Relaxed point defects in Bi3SbTe6 (P21/m)

Each is one defect in a periodic cell, named by the atoms that it adds and removes. Nearby atoms may have rearranged, and its site needn't be the most stable one. Unless it was free, the lattice is the bulk crystal's, which may come from another functional.

Sn in place of one Sb atom (Bi18Sb5SnTe36, charge +1), relaxed in r2SCAN+rVV10:
60
Lattice="13.0187 0 -0.0185 0 13.0211 0 -4.3224 0 12.6018" pbc="T T T"
Sb 10.314 5.632 0.206
Sb 10.683 9.876 0.299
Te 4.76 1.194 0.912
Te 4.719 5.522 0.96
Te 4.867 10.058 1.026
Te 11.738 3.25 1.513
Te 12.151 7.631 1.481
Te 12.3 11.952 1.462
Bi 6.933 3.397 1.719
Bi 6.975 12.03 1.705
Bi 6.914 7.77 1.797
Te 9.528 1.76 2.462
Te 8.863 5.635 2.649
Te 8.986 9.91 2.634
Te 1.945 5.357 3.322
Te 2.04 1.005 3.359
Te 2.059 9.67 3.363
Bi -0.836 5.349 4.308
Bi -0.743 9.662 4.265
Bi -0.758 0.89 4.352
Te 5.676 3.205 4.836
Te 5.659 7.523 4.903
Te 5.691 11.826 4.865
Bi 2.67 3.171 5.506
Bi 2.7 11.844 5.545
Bi 2.639 7.495 5.562
Te 9.09 0.932 6.152
Te -0.406 3.156 6.301
Te 9.074 5.345 6.269
Te -0.418 7.516 6.326
Te 9.093 9.604 6.326
Te -0.368 11.775 6.373
Bi 6.045 1.007 7.039
Bi 6.009 5.336 7.107
Bi 6.041 9.661 7.106
Te 3.049 1.023 7.741
Te 3.017 5.337 7.793
Te 3.02 9.678 7.79
Bi 9.553 3.095 8.159
Bi 9.531 11.833 8.243
Bi 9.487 7.442 8.368
Te 6.783 3.151 9.252
Te 6.688 7.492 9.305
Te 6.743 11.892 9.267
Te -0.244 3.38 9.934
Te -0.314 12.049 10.013
Te -0.35 7.717 10.084
Bi 1.772 1.156 10.809
Bi 1.77 5.54 10.841
Bi 1.688 9.885 10.775
Te -3.407 1.1 11.065
Te -3.629 9.737 11.06
Te -3.579 5.334 11.236
Te 3.925 3.391 11.602
Te 3.941 12.008 11.611
Te 3.908 7.725 11.689
Sn 6.563 0.941 12.222
Sb -1.715 3.232 12.338
Sb -2.077 11.868 12.346
Sb -2.12 7.526 12.372

Sn in place of one Sb atom (Bi48Sb15SnTe96, charge -1), relaxed in r2SCAN+rVV10:
160
Lattice="0 17.3614 0 -8.6963 8.6807 -12.5833 -17.3411 8.6807 12.6204" pbc="T T T"
Te -9.547 11.922 -11.113
Te -9.542 16.259 -11.118
Te -9.544 20.605 -11.117
Te -9.548 24.943 -11.112
Te -6.687 9.753 -9.304
Te -6.685 14.094 -9.301
Te -6.684 18.433 -9.306
Te -6.684 22.774 -9.304
Bi -9.483 9.758 -8.405
Bi -9.482 14.103 -8.399
Bi -9.479 18.438 -8.399
Bi -9.482 22.774 -8.402
Bi -6.03 7.576 -7.112
Bi -6.03 11.923 -7.111
Bi -6.022 16.262 -7.109
Bi -6.021 20.598 -7.111
Te -9.116 7.577 -6.385
Te -9.115 11.918 -6.382
Te -9.105 16.261 -6.376
Te -9.105 20.599 -6.378
Te -12.596 14.13 -6.171
Te -12.594 18.464 -6.169
Te -12.597 22.799 -6.17
Te -12.605 27.145 -6.178
Bi -15.678 14.125 -5.449
Bi -15.675 18.465 -5.434
Bi -15.681 22.801 -5.45
Bi -15.676 27.144 -5.441
Te -5.691 5.401 -4.876
Te -5.701 9.743 -4.871
Te -18.714 14.066 -4.851
Te -5.691 14.084 -4.875
Te -5.69 18.424 -4.871
Te -18.719 22.791 -4.854
Te -18.72 27.107 -4.857
Te -18.701 18.428 -4.811
Bi -12.224 11.944 -4.157
Bi -12.226 24.968 -4.155
Bi -12.226 16.285 -4.147
Bi -12.226 20.627 -4.149
Te -15.021 11.95 -3.253
Te -15.023 24.969 -3.253
Te -15.025 16.283 -3.248
Te -15.023 20.636 -3.247
Te -8.893 7.62 -2.702
Te -8.894 11.956 -2.701
Te -21.924 16.31 -2.695
Te -8.909 16.296 -2.681
Te -21.926 20.633 -2.698
Te -8.905 20.643 -2.682
Te -21.937 24.983 -2.716
Te -21.942 29.324 -2.71
Bi -6.869 5.44 -1.804
Bi -6.871 9.782 -1.793
Bi -19.911 14.128 -1.781
Bi -6.873 14.125 -1.804
Bi -19.887 18.464 -1.772
Bi -6.887 18.463 -1.792
Bi -19.911 22.8 -1.78
Bi -19.908 27.146 -1.796
Te -12.168 14.112 -1.451
Te -12.165 22.809 -1.451
Te -12.164 9.781 -1.449
Te -12.163 18.461 -1.418
Te -17.795 16.266 -0.877
Te -4.755 16.282 -0.86
Te -17.796 20.643 -0.875
Te -4.754 20.617 -0.861
Te -17.799 24.975 -0.866
Te -17.794 29.296 -0.866
Te -4.757 7.599 -0.848
Te -4.757 11.939 -0.848
Sb -10.485 7.618 -0.348
Sb -10.486 11.95 -0.346
Sb -23.487 16.3 -0.323
Sb -10.509 16.281 -0.32
Sb -23.486 20.632 -0.326
Sb -10.504 20.644 -0.321
Sb -23.473 24.957 -0.333
Sb -23.48 29.33 -0.327
Sn -15.509 18.425 0.212
Sb -2.525 5.408 0.368
Sb -2.52 9.748 0.365
Sb -15.513 14.097 0.395
Sb -2.526 14.089 0.368
Sb -2.524 18.429 0.367
Sb -15.499 22.754 0.394
Sb -15.576 27.106 0.375
Te -8.255 5.425 0.873
Te -8.266 9.763 0.885
Te -21.295 14.109 0.893
Te -8.255 14.096 0.875
Te -21.271 18.447 0.923
Te -8.269 18.444 0.888
Te -21.303 22.794 0.892
Te -21.291 27.128 0.892
Te -13.871 11.9 1.462
Te -13.836 16.195 1.494
Te -13.827 20.665 1.488
Te -13.865 24.964 1.461
Bi -6.141 7.581 1.831
Bi -6.14 11.917 1.831
Bi -19.106 16.296 1.838
Bi -6.143 16.259 1.819
Bi -19.101 20.569 1.842
Bi -6.141 20.601 1.819
Bi -19.161 24.934 1.818
Bi -19.16 29.295 1.816
Te -4.117 5.402 2.726
Te -4.11 9.742 2.726
Te -17.124 14.081 2.742
Te -4.119 14.085 2.725
Te -17.134 18.428 2.702
Te -4.121 18.423 2.721
Te -17.12 22.778 2.737
Te -17.152 27.106 2.738
Te -10.998 9.754 3.317
Te -10.939 14.064 3.316
Te -11.013 18.437 3.273
Te -10.931 22.806 3.318
Bi -13.765 14.113 4.114
Bi -13.825 18.438 4.136
Bi -13.757 22.761 4.115
Bi -13.804 9.754 4.199
Te -7.319 7.624 4.907
Te -7.321 11.953 4.907
Te -20.337 16.295 4.912
Te -7.311 16.302 4.9
Te -20.337 20.637 4.911
Te -7.31 20.636 4.9
Te -20.325 24.977 4.908
Te -20.324 29.319 4.907
Bi -10.373 7.587 5.521
Bi -10.377 11.919 5.516
Bi -10.367 16.267 5.485
Bi -10.364 20.599 5.487
Te -13.446 7.56 6.193
Te -13.445 11.927 6.195
Te -13.449 16.256 6.165
Te -13.444 20.599 6.166
Te -16.902 14.135 6.462
Te -16.906 18.466 6.466
Te -16.902 22.793 6.46
Te -16.902 27.146 6.453
Bi -19.995 18.459 7.147
Bi -19.976 22.796 7.15
Bi -19.981 27.14 7.15
Bi -19.978 14.122 7.15
Bi -16.554 11.949 8.481
Bi -16.57 16.298 8.506
Bi -16.571 20.607 8.509
Bi -16.556 24.956 8.482
Te -19.365 11.945 9.348
Te -19.366 24.968 9.347
Te -19.385 16.284 9.354
Te -19.387 20.628 9.355
Te -16.491 9.783 11.175
Te -16.496 14.106 11.182
Te -16.496 18.463 11.179
Te -16.494 22.819 11.184
